Relaxed structures: I-43m Li3NbO4(110) on F-43m VFeSb(110)

1 cell of Li3NbO4(110) on 2 of VFeSb(110), with [1-11] along [1-1-2]; the film is strained by −2.9% and −2.9% in the plane and +2.0% along its normal. The learned potential PET-MAD placed the film on the substrate, for up to three pairs of terminations. DFT then relaxed up to 6 Å on each side of the interface, with the rest of the substrate held and the rest of the film rigid, and the same atoms of each slab alone.

The interface (22 Fe, 36 Li, 12 Nb, 48 O, 22 Sb and 22 V atoms), relaxed in r2SCAN+rVV10:
162
Lattice="4.0576 5.7383 0 -4.0576 5.7383 0 0 0 53.76" pbc="T T F"
Sb -0.001 2.68 6.62
Sb -0.001 8.418 6.62
Fe -2.029 4.205 7.046
Fe 2.029 4.205 7.046
V -0.002 5.588 7.044
V -0.002 11.326 7.044
V -2.029 8.587 8.745
V 2.029 8.587 8.745
Fe -0.002 1.352 8.825
Fe -0.002 7.09 8.825
Sb -2.03 5.712 8.957
Sb 2.027 5.712 8.957
Sb -0.002 2.826 10.845
Sb -0.002 8.564 10.845
V 0.001 5.696 10.941
V 0.001 11.435 10.941
Fe -2.031 4.268 10.959
Fe 2.026 4.268 10.959
Fe 0 1.435 12.921
V -2.029 2.869 12.921
V 2.029 2.869 12.921
Sb -2.029 5.738 12.921
Sb 2.029 5.738 12.921
Fe 0 7.173 12.921
V 0 0 14.95
Sb 0 2.869 14.95
Fe -2.029 4.304 14.95
Fe 2.029 4.304 14.95
V 0 5.738 14.95
Sb 0 8.607 14.95
Fe 0 1.435 16.979
V -2.029 2.869 16.979
V 2.029 2.869 16.979
Sb -2.029 5.738 16.979
Sb 2.029 5.738 16.979
Fe 0 7.173 16.979
V 0 0 19.008
Sb 0 2.869 19.008
Fe -2.029 4.304 19.008
Fe 2.029 4.304 19.008
V 0 5.738 19.008
Sb 0 8.607 19.008
Fe 0 1.435 21.036
V -2.029 2.869 21.036
V 2.029 2.869 21.036
Sb -2.029 5.738 21.036
Sb 2.029 5.738 21.036
Fe 0 7.173 21.036
Fe -2.041 4.313 23.041
Fe 2.032 4.29 23.027
V -4.049 5.728 23.025
V -0.011 5.713 23.046
Sb -0.011 2.85 23.111
Sb 0.004 8.584 23.084
Sb -2.092 5.774 25.047
Sb 2.076 5.801 24.98
Fe -0.011 7.118 25.146
V -1.973 8.618 25.136
Fe 0.003 1.471 25.203
V 1.961 8.651 25.197
Fe -2.139 4.163 26.894
Fe 2.093 4.339 26.908
V 0.031 5.679 26.893
Sb 0.034 2.992 27.11
V -0.078 11.149 27.164
Sb -0.098 8.357 27.391
O -0.011 11.396 29.045
Li -1.946 2.835 29.389
Li 2.093 5.259 29.359
O -0.028 2.715 29.457
Nb -0.041 1.19 30.454
O 2.099 6.906 30.626
Li 0.021 9.814 30.694
Li 0.056 4.033 30.783
O -2.091 4.057 30.816
O 2.068 4.085 30.836
Li 0.118 6.922 30.831
O -2.065 6.921 30.903
O 0.077 2.531 32.209
Nb -1.905 5.268 32.206
O -0.04 5.489 32.167
Li 1.935 5.587 32.193
O -0.033 8.336 32.177
Li 1.921 8.262 32.197
Nb -1.892 8.579 32.204
O 0.061 11.34 32.171
O -2.084 6.912 33.594
O 2.046 3.988 33.685
O -2.024 4.111 33.677
Li 0.125 6.917 33.687
O 2.095 6.92 33.685
Nb -0.107 1.186 33.901
Li 0.049 4.155 33.872
Li 0.045 9.678 33.885
O 0.02 2.581 35.134
Li 2.012 5.348 35.136
Li 2.01 8.498 35.138
O 0.019 11.26 35.131
Li -2.046 5.347 35.298
O 0.018 5.521 35.303
O 0.021 8.322 35.301
Li -2.046 8.498 35.293
Nb -0.116 6.922 36.534
Li 0.048 3.948 36.574
Li 0.041 9.897 36.568
O -1.968 6.921 36.738
Li 0.128 1.19 36.755
O -2.029 4.008 36.779
O 2.036 4.101 36.778
O 1.975 6.928 36.866
O -0.047 2.606 38.231
Nb -1.893 2.84 38.231
Nb 2.169 5.268 38.232
Li -2.157 5.569 38.229
O 0.077 5.592 38.232
O 0.064 8.24 38.231
Li -2.157 8.268 38.23
O -0.043 11.245 38.231
O 1.975 6.928 39.595
Li 0.129 1.189 39.703
O -2.027 4.008 39.683
O 2.038 4.101 39.685
O -1.97 6.921 39.723
Li 0.049 3.949 39.883
Nb -0.117 6.921 39.926
Li 0.042 9.896 39.89
Li -2.046 5.348 41.163
O 0.019 5.521 41.159
O 0.02 8.319 41.161
Li -2.048 8.498 41.165
O 0.021 2.583 41.328
Li 2.012 5.347 41.325
Li 2.011 8.498 41.32
O 0.018 11.259 41.33
Nb -0.113 1.184 42.567
Li 0.051 4.16 42.567
Li 0.053 9.684 42.569
O 2.042 3.995 42.769
O -2.014 4.107 42.768
Li 0.132 6.922 42.751
O 2.09 6.92 42.783
O -2.077 6.921 42.858
Nb -1.897 5.271 44.227
Nb -1.897 8.569 44.226
O 0.082 2.498 44.268
O -0.027 5.488 44.257
Li 1.958 5.582 44.259
Li 1.957 8.256 44.263
O -0.027 8.352 44.259
O 0.082 11.34 44.27
Li 0.185 6.918 45.473
Li 0.035 3.935 45.648
O -2.04 4.047 45.61
O 2.016 4.054 45.609
O -2.039 6.919 45.58
Li 0.034 9.902 45.649
O 2.075 6.92 45.943
Nb 0.018 1.178 46.133
Li -1.864 2.862 46.978
Li 2.189 5.235 46.978
O -0.026 2.682 47.16
O -0.033 11.153 47.162

The strained slab of I-43m Li3NbO4(110) alone (36 Li, 12 Nb and 48 O atoms), relaxed in r2SCAN+rVV10:
96
Lattice="4.0576 5.7383 0 -4.0576 5.7383 0 0 0 32" pbc="T T F"
O -0.064 2.692 7.07
O -0.061 11.172 7.069
Li -1.903 2.873 7.229
Li 2.156 5.253 7.227
Nb -0.018 1.194 8.101
O 2.047 6.932 8.296
Li -0.003 3.966 8.57
O -2.077 4.057 8.614
O 1.98 4.069 8.614
O -2.077 6.933 8.649
Li -0.004 9.899 8.571
Li 0.142 6.933 8.741
O 0.045 2.517 9.961
Nb -1.938 5.285 9.996
O -0.066 5.503 9.967
Li 1.925 5.592 9.957
Li 1.925 8.274 9.958
O -0.066 8.363 9.967
Nb -1.938 8.58 9.996
O 0.045 11.348 9.961
O -2.108 6.933 11.368
O 2.059 6.933 11.446
O 2.01 4.004 11.459
O -2.047 4.124 11.459
Li 0.098 6.933 11.474
Nb -0.146 1.194 11.663
Li 0.016 4.173 11.654
Li 0.017 9.693 11.652
O -0.013 2.592 12.903
Li 1.979 5.36 12.905
Li 1.977 8.509 12.907
O -0.014 11.271 12.901
Li -2.079 5.359 13.067
O -0.015 5.533 13.073
O -0.012 8.333 13.071
Li -2.079 8.509 13.062
Li 0.015 3.96 14.343
Nb -0.149 6.934 14.303
Li 0.008 9.909 14.338
Li 0.095 1.201 14.525
O -2.062 4.02 14.549
O 2.003 4.113 14.548
O -2.001 6.932 14.508
O 1.942 6.939 14.635
O -0.08 2.618 16
Nb -1.926 2.851 16
Nb 2.136 5.28 16.001
Li -2.19 5.581 15.998
O 0.044 5.604 16.002
Li -2.19 8.28 15.999
O 0.031 8.252 16
O -0.076 11.257 16
O 1.942 6.939 17.365
Li 0.095 1.201 17.472
O -2.06 4.02 17.452
O 2.006 4.113 17.455
O -2.003 6.933 17.493
Li 0.016 3.961 17.653
Nb -0.15 6.933 17.696
Li 0.009 9.908 17.66
Li -2.079 5.36 18.933
O -0.014 5.533 18.928
O -0.013 8.331 18.93
Li -2.081 8.509 18.934
O -0.012 2.595 19.098
Li 1.979 5.359 19.095
Li 1.978 8.509 19.089
O -0.015 11.271 19.1
Nb -0.146 1.196 20.336
Li 0.018 4.172 20.336
Li 0.02 9.695 20.338
O 2.009 4.007 20.538
O -2.046 4.119 20.538
Li 0.099 6.934 20.52
O -2.11 6.932 20.627
O 2.057 6.932 20.552
O 0.049 2.51 22.037
Nb -1.93 5.282 21.996
O -0.06 5.5 22.027
Li 1.925 5.594 22.028
Li 1.924 8.268 22.032
O -0.06 8.364 22.028
Nb -1.93 8.581 21.995
O 0.049 11.352 22.039
Li 0.152 6.93 23.243
O -2.072 6.931 23.35
Li 0.002 3.946 23.418
O -2.073 4.058 23.38
O 1.983 4.066 23.379
Li 0.001 9.913 23.419
O 2.042 6.932 23.712
Nb -0.015 1.19 23.902
Li -1.897 2.874 24.748
Li 2.156 5.247 24.748
O -0.059 2.694 24.93
O -0.066 11.164 24.931

The interface (22 Fe, 36 Li, 12 Nb, 48 O, 22 Sb and 22 V atoms), relaxed in r2SCAN+rVV10:
162
Lattice="4.0576 5.7383 0 -4.0576 5.7383 0 0 0 53.76" pbc="T T F"
Sb -0.001 2.68 6.659
Sb -0.001 8.418 6.659
Fe -2.029 4.205 7.085
Fe 2.029 4.205 7.085
V -0.002 5.588 7.083
V -0.002 11.326 7.083
V -2.029 8.587 8.784
V 2.029 8.587 8.784
Fe -0.002 1.352 8.864
Fe -0.002 7.09 8.864
Sb -2.03 5.712 8.996
Sb 2.027 5.712 8.996
Sb -0.002 2.826 10.884
Sb -0.002 8.564 10.884
Fe -2.031 4.268 10.997
Fe 2.026 4.268 10.997
V 0.001 5.696 10.98
V 0.001 11.435 10.98
Fe 0 1.435 12.96
V -2.029 2.869 12.96
V 2.029 2.869 12.96
Sb -2.029 5.738 12.96
Sb 2.029 5.738 12.96
Fe 0 7.173 12.96
V 0 0 14.989
Sb 0 2.869 14.989
Fe -2.029 4.304 14.989
Fe 2.029 4.304 14.989
V 0 5.738 14.989
Sb 0 8.607 14.989
Fe 0 1.435 17.018
V -2.029 2.869 17.018
V 2.029 2.869 17.018
Sb -2.029 5.738 17.018
Sb 2.029 5.738 17.018
Fe 0 7.173 17.018
V 0 0 19.047
Sb 0 2.869 19.047
Fe -2.029 4.304 19.047
Fe 2.029 4.304 19.047
V 0 5.738 19.047
Sb 0 8.607 19.047
Fe 0 1.435 21.075
V -2.029 2.869 21.075
V 2.029 2.869 21.075
Sb -2.029 5.738 21.075
Sb 2.029 5.738 21.075
Fe 0 7.173 21.075
Sb 0.005 2.846 23.15
Fe -2.034 4.289 23.065
Fe 2.04 4.304 23.077
V 0.006 5.711 23.083
Sb -0.002 8.581 23.121
V -0.006 11.462 23.062
Sb -2.079 5.783 25.03
Sb 2.086 5.771 25.078
Fe -0.002 1.459 25.241
Fe 0.003 7.109 25.171
V 1.971 8.606 25.184
V -1.971 8.651 25.214
Fe 2.127 4.187 26.937
V -0.033 5.658 26.923
Fe -2.094 4.302 26.959
Sb 0 2.974 27.155
V 0.07 11.152 27.183
Sb 0.015 8.344 27.402
O 4.045 5.736 29.041
Li -2.13 5.66 29.291
O -0.138 2.712 29.445
Li -2.036 2.88 29.376
Li -0.182 9.88 30.408
Nb -0.284 1.216 30.5
Li 0.114 4.167 30.579
O -2.233 4.185 30.685
O 1.935 7.027 30.692
O 1.993 4.099 30.812
O -2.157 6.916 30.824
Li 0.041 6.959 30.843
O -0.145 5.484 32.125
Nb -1.986 8.589 32.14
O -0.058 11.361 32.145
O -0.024 2.529 32.188
Nb -2.006 5.281 32.186
Li 1.815 5.569 32.18
O -0.136 8.332 32.184
Li 1.781 8.29 32.228
O -2.189 6.877 33.55
O 1.939 3.975 33.646
O -2.133 4.082 33.616
Li 0.014 6.914 33.667
O 1.987 6.912 33.673
Li -0.039 4.132 33.824
Li -0.08 9.659 33.847
Nb -0.214 1.173 33.875
O -0.084 2.57 35.102
Li 1.907 5.332 35.109
Li 1.909 8.481 35.107
O -0.082 11.248 35.105
Li 1.909 2.744 35.269
Li -2.149 5.332 35.264
O -0.082 5.508 35.272
O -0.084 8.308 35.274
Li -0.062 3.932 36.539
Nb -0.218 6.907 36.505
Li -0.055 9.881 36.545
Li 0.025 1.163 36.726
O -2.124 3.99 36.749
O -2.07 6.909 36.709
O 1.926 4.083 36.75
O 1.873 6.902 36.837
O -0.146 2.584 38.202
Nb -1.991 2.823 38.203
Nb 2.062 5.251 38.202
Li -2.26 5.561 38.201
O -0.039 5.589 38.202
O -0.025 8.237 38.203
Li -2.26 8.26 38.2
O -0.149 11.223 38.202
O 1.872 6.902 39.566
Li 0.026 1.164 39.674
O -2.122 3.99 39.656
O 1.927 4.082 39.654
O -2.072 6.908 39.694
Li -0.06 3.933 39.861
Nb -0.22 6.908 39.897
Li -0.053 9.88 39.854
Li 1.909 2.743 41.134
Li -2.151 5.332 41.136
O -0.083 5.51 41.132
O -0.084 8.308 41.129
O -0.085 2.57 41.301
Li 1.909 5.332 41.291
Li 1.91 8.482 41.296
O -0.082 11.246 41.299
Nb -0.221 1.169 42.537
Li -0.026 4.144 42.547
Li -0.077 9.665 42.545
O 1.94 3.977 42.737
Li 0.027 6.926 42.712
O 1.985 6.916 42.737
O -2.123 4.076 42.76
O -2.179 6.886 42.835
O -0.012 2.51 44.246
Nb -2 5.288 44.166
O -0.135 5.489 44.2
Li 1.823 8.279 44.193
O -0.121 8.379 44.207
Nb -1.993 8.586 44.233
O -0.025 11.358 44.237
Li 1.837 5.589 44.263
Li 0.077 6.939 45.38
O 1.952 4.079 45.564
O -2.104 6.921 45.602
Li 0.035 4.001 45.709
O -2.127 4.175 45.688
Li -0.176 9.996 45.701
O 1.91 7.023 45.776
Nb -0.26 1.241 46.051
Li 1.956 8.554 46.915
Li -2.183 5.601 46.971
O -0.256 2.716 47.117
O 0.074 11.288 47.137

The strained slab of I-43m Li3NbO4(110) alone (36 Li, 12 Nb and 48 O atoms), relaxed in r2SCAN+rVV10:
96
Lattice="4.0576 5.7383 0 -4.0576 5.7383 0 0 0 32" pbc="T T F"
O -0.242 2.697 7.088
O 0.044 11.274 7.063
Li -2.212 5.57 7.207
Li 1.974 8.53 7.275
Nb -0.258 1.226 8.156
O 1.92 7.016 8.441
Li 0.024 4.017 8.478
O -2.137 4.16 8.503
Li -0.188 9.959 8.479
O 1.933 4.07 8.638
O -2.12 6.905 8.592
Li 0.068 6.923 8.795
Li 1.832 5.569 9.943
O -0.018 2.502 9.966
Nb -2.013 5.28 10.025
O -0.146 5.481 9.993
Li 1.819 8.272 10.007
O -0.131 8.359 9.985
Nb -2.005 8.573 9.963
O -0.033 11.34 9.963
O -2.129 4.064 11.431
O -2.18 6.872 11.36
O 1.938 3.962 11.463
Li 0.021 6.911 11.485
O 1.982 6.904 11.465
Li -0.034 4.133 11.64
Li -0.083 9.65 11.649
Nb -0.225 1.158 11.666
O -0.087 2.557 12.902
Li 1.904 5.319 12.909
Li 1.906 8.469 12.907
O -0.086 11.236 12.905
Li 1.906 2.731 13.069
Li -2.152 5.319 13.064
O -0.085 5.495 13.072
O -0.088 8.296 13.074
Li -0.065 3.92 14.339
Nb -0.222 6.895 14.305
Li -0.058 9.869 14.345
Li 0.022 1.151 14.526
O -2.127 3.978 14.549
O -2.074 6.896 14.509
O 1.923 4.07 14.55
O 1.869 6.889 14.637
O -0.149 2.571 16.002
Nb 2.059 5.239 16.002
Li -2.263 5.549 16.001
O -0.042 5.577 16.002
Li -2.263 8.248 16
O -0.029 8.225 16.003
Nb 2.064 8.548 16.003
O -0.153 11.21 16.002
O 1.869 6.889 17.366
Li 0.023 1.151 17.474
O -2.125 3.978 17.456
O 1.924 4.07 17.454
O -2.075 6.896 17.494
Li -0.064 3.921 17.661
Nb -0.223 6.896 17.697
Li -0.057 9.867 17.654
Li 1.906 2.731 18.934
Li -2.154 5.319 18.936
O -0.086 5.498 18.932
O -0.087 8.295 18.93
O -0.088 2.558 19.101
Li 1.905 5.319 19.091
Li 1.906 8.469 19.096
O -0.085 11.234 19.099
Nb -0.224 1.156 20.337
Li -0.029 4.131 20.347
Li -0.081 9.653 20.345
O 1.937 3.964 20.537
Li 0.024 6.913 20.512
O 1.982 6.904 20.537
O -2.127 4.064 20.561
O -2.183 6.873 20.636
O -0.016 2.498 22.046
Nb -2.003 5.276 21.966
O -0.138 5.476 22
Li 1.82 8.266 21.993
O -0.124 8.366 22.007
Nb -1.996 8.574 22.034
O -0.028 11.345 22.038
Li 1.834 5.576 22.063
Li 0.074 6.927 23.18
O 1.949 4.066 23.364
O -2.107 6.909 23.402
Li 0.032 3.988 23.509
O -2.13 4.162 23.488
Li -0.179 9.983 23.501
O 1.907 7.01 23.576
Nb -0.263 1.229 23.851
Li 1.953 8.541 24.715
Li -2.186 5.588 24.771
O -0.259 2.703 24.917
O 0.071 11.275 24.938
